Relaxed structures from a DFT study of SiHI3 adsorbed on Si-terminated TiSi(210) (axes b < c < a)

They can include metastable forms and reference structures, such as a clean host or a free molecule. Learned potentials proposed many of the starting structures, and made any amorphous part.

A slab (HI3Si33Ti32), relaxed in rev-vdW-DF2 with the first 36 atoms held:
69
Lattice="10.9641 0 0 -4.5495 8.8918 0 0 0 25" pbc="T T F"
Si -0.157 1.901 6
Si 4.657 3.206 6
Si -2.432 6.347 6
Si 2.382 7.652 6
Ti 2.087 3.151 6.142
Ti 6.984 4.295 6.142
Ti -0.188 7.597 6.142
Ti 4.709 8.741 6.142
Ti 1.447 0.019 6.636
Ti 6.344 1.162 6.636
Ti -0.828 4.465 6.636
Ti 4.069 5.608 6.636
Si 3.774 1.107 6.778
Si 8.588 2.413 6.778
Si 1.499 5.553 6.778
Si 6.313 6.859 6.778
Si 8.401 0.67 8.426
Si 2.251 1.975 8.426
Si 6.126 5.116 8.426
Si -0.024 6.421 8.426
Ti -0.319 1.92 8.568
Ti 4.578 3.064 8.568
Ti -2.594 6.366 8.568
Ti 2.303 7.51 8.568
Ti 7.73 3.234 9.062
Ti 1.663 4.377 9.062
Ti 5.455 7.68 9.062
Ti -0.612 8.823 9.062
Si 6.182 1.181 9.204
Si -0.907 4.322 9.204
Si 3.907 5.627 9.204
Si -3.182 8.768 9.204
Si -0.155 0.744 10.852
Si 3.72 3.885 10.852
Si -2.43 5.19 10.852
Si 1.445 8.331 10.852
Ti 8.238 0.683 11.035
Ti 2.169 1.841 11.041
Ti 5.963 5.141 11.021
Ti -0.113 6.275 11.018
Ti 5.324 1.998 11.494
Ti -0.726 3.145 11.483
Ti 3.064 6.472 11.482
Ti -3.009 7.59 11.51
Si 7.643 3.115 11.648
Si -0.755 8.8 11.623
Si 1.518 4.389 11.68
Si 5.372 7.571 11.68
Ti -2.518 5.083 13.345
Ti 1.332 8.4 13.348
Ti -0.192 0.661 13.352
Ti 3.594 3.924 13.355
Si 6.146 3.905 13.397
Si 1.323 2.732 13.508
Si -0.946 7.173 13.503
Si 3.924 8.4 13.523
Ti 2.943 0.834 13.766
Ti 7.852 1.933 13.928
Ti 0.667 5.266 14.037
Ti 5.619 6.335 13.954
Si -0.923 3.169 14.104
Si 2.966 6.332 14.091
Si 5.203 1.868 14.162
Si -3.169 7.685 14.171
Si 7.965 5.03 15.786
I 0.758 5.253 16.702
I 5.499 5.728 16.682
I 7.753 2.488 16.77
H -2.361 5.661 16.995

A slab (HI3Si33Ti32), relaxed in rev-vdW-DF2 with the first 36 atoms held:
69
Lattice="10.9641 0 0 -4.5495 8.8918 0 0 0 25" pbc="T T F"
Si -0.157 1.901 6
Si 4.657 3.206 6
Si -2.432 6.347 6
Si 2.382 7.652 6
Ti 2.087 3.151 6.142
Ti 6.984 4.295 6.142
Ti -0.188 7.597 6.142
Ti 4.709 8.741 6.142
Ti 1.447 0.019 6.636
Ti 6.344 1.162 6.636
Ti -0.828 4.465 6.636
Ti 4.069 5.608 6.636
Si 3.774 1.107 6.778
Si 8.588 2.413 6.778
Si 1.499 5.553 6.778
Si 6.313 6.859 6.778
Si 8.401 0.67 8.426
Si 2.251 1.975 8.426
Si 6.126 5.116 8.426
Si -0.024 6.421 8.426
Ti -0.319 1.92 8.568
Ti 4.578 3.064 8.568
Ti -2.594 6.366 8.568
Ti 2.303 7.51 8.568
Ti 7.73 3.234 9.062
Ti 1.663 4.377 9.062
Ti 5.455 7.68 9.062
Ti -0.612 8.823 9.062
Si 6.182 1.181 9.204
Si -0.907 4.322 9.204
Si 3.907 5.627 9.204
Si -3.182 8.768 9.204
Si -0.155 0.744 10.852
Si 3.72 3.885 10.852
Si -2.43 5.19 10.852
Si 1.445 8.331 10.852
Ti 8.24 0.678 11.038
Ti 2.184 1.825 11.002
Ti 5.958 5.137 11.031
Ti -0.112 6.286 11.037
Ti 5.322 1.997 11.529
Ti -0.75 3.151 11.466
Ti 3.055 6.455 11.497
Ti -3.009 7.59 11.512
Si 7.633 3.117 11.634
Si 1.52 4.374 11.591
Si 5.367 7.556 11.671
Si -0.755 8.82 11.676
Ti -0.215 0.624 13.349
Si 1.242 2.705 13.303
Ti -2.474 5.086 13.338
Ti 3.54 3.88 13.389
Si 6.182 3.908 13.421
Ti 1.336 8.342 13.358
Si -0.962 7.184 13.55
Si 3.918 8.343 13.52
Ti 7.963 1.904 13.838
Ti 0.663 5.263 13.757
Ti 2.923 0.873 13.892
Ti 5.605 6.296 13.925
Si -0.878 3.217 14.14
Si 2.937 6.285 14.155
Si -3.203 7.643 14.186
Si 5.327 1.805 14.283
I 2.643 2.729 16.126
Si 5.569 2.685 16.517
I 8.09 1.88 16.712
I 5.817 5.285 16.706
H 5.205 2.261 17.91

A slab (HI3Si33Ti32), relaxed in rev-vdW-DF2 with the first 36 atoms held:
69
Lattice="10.9641 0 0 -4.5495 8.8918 0 0 0 25" pbc="T T F"
Si -0.157 1.901 6
Si 4.657 3.206 6
Si -2.432 6.347 6
Si 2.382 7.652 6
Ti 2.087 3.151 6.142
Ti 6.984 4.295 6.142
Ti -0.188 7.597 6.142
Ti 4.709 8.741 6.142
Ti 1.447 0.019 6.636
Ti 6.344 1.162 6.636
Ti -0.828 4.465 6.636
Ti 4.069 5.608 6.636
Si 3.774 1.107 6.778
Si 8.588 2.413 6.778
Si 1.499 5.553 6.778
Si 6.313 6.859 6.778
Si 8.401 0.67 8.426
Si 2.251 1.975 8.426
Si 6.126 5.116 8.426
Si -0.024 6.421 8.426
Ti -0.319 1.92 8.568
Ti 4.578 3.064 8.568
Ti -2.594 6.366 8.568
Ti 2.303 7.51 8.568
Ti 7.73 3.234 9.062
Ti 1.663 4.377 9.062
Ti 5.455 7.68 9.062
Ti -0.612 8.823 9.062
Si 6.182 1.181 9.204
Si -0.907 4.322 9.204
Si 3.907 5.627 9.204
Si -3.182 8.768 9.204
Si -0.155 0.744 10.852
Si 3.72 3.885 10.852
Si -2.43 5.19 10.852
Si 1.445 8.331 10.852
Ti 8.222 0.717 10.996
Ti 2.17 1.819 11.031
Ti 5.959 5.133 11.021
Ti -0.084 6.256 10.996
Ti 5.329 2.033 11.475
Ti -0.745 3.134 11.496
Ti 3.034 6.43 11.501
Ti -3.003 7.591 11.467
Si 1.509 4.329 11.618
Si 5.374 7.554 11.601
Si -0.747 8.827 11.632
Si 7.634 3.128 11.678
Si 3.847 8.351 13.221
Si -0.949 7.105 13.329
Ti -0.239 0.576 13.424
Ti 3.559 3.978 13.353
Ti -2.461 5.074 13.351
Si 1.311 2.688 13.522
Si 6.171 4.02 13.467
Ti 1.269 8.447 13.593
Ti 0.646 5.218 13.76
Ti 2.978 0.78 13.869
Ti 5.558 6.458 13.884
Ti 7.779 1.9 13.958
Si 5.154 2.032 14.086
Si -3.11 7.556 14.103
Si -0.93 3.167 14.166
Si 2.927 6.335 14.221
Si 2.673 8.644 15.804
I 5.45 8.292 16.108
I -0.31 8.613 16.208
I 7.524 2.304 16.821
H 2.512 8.001 17.148
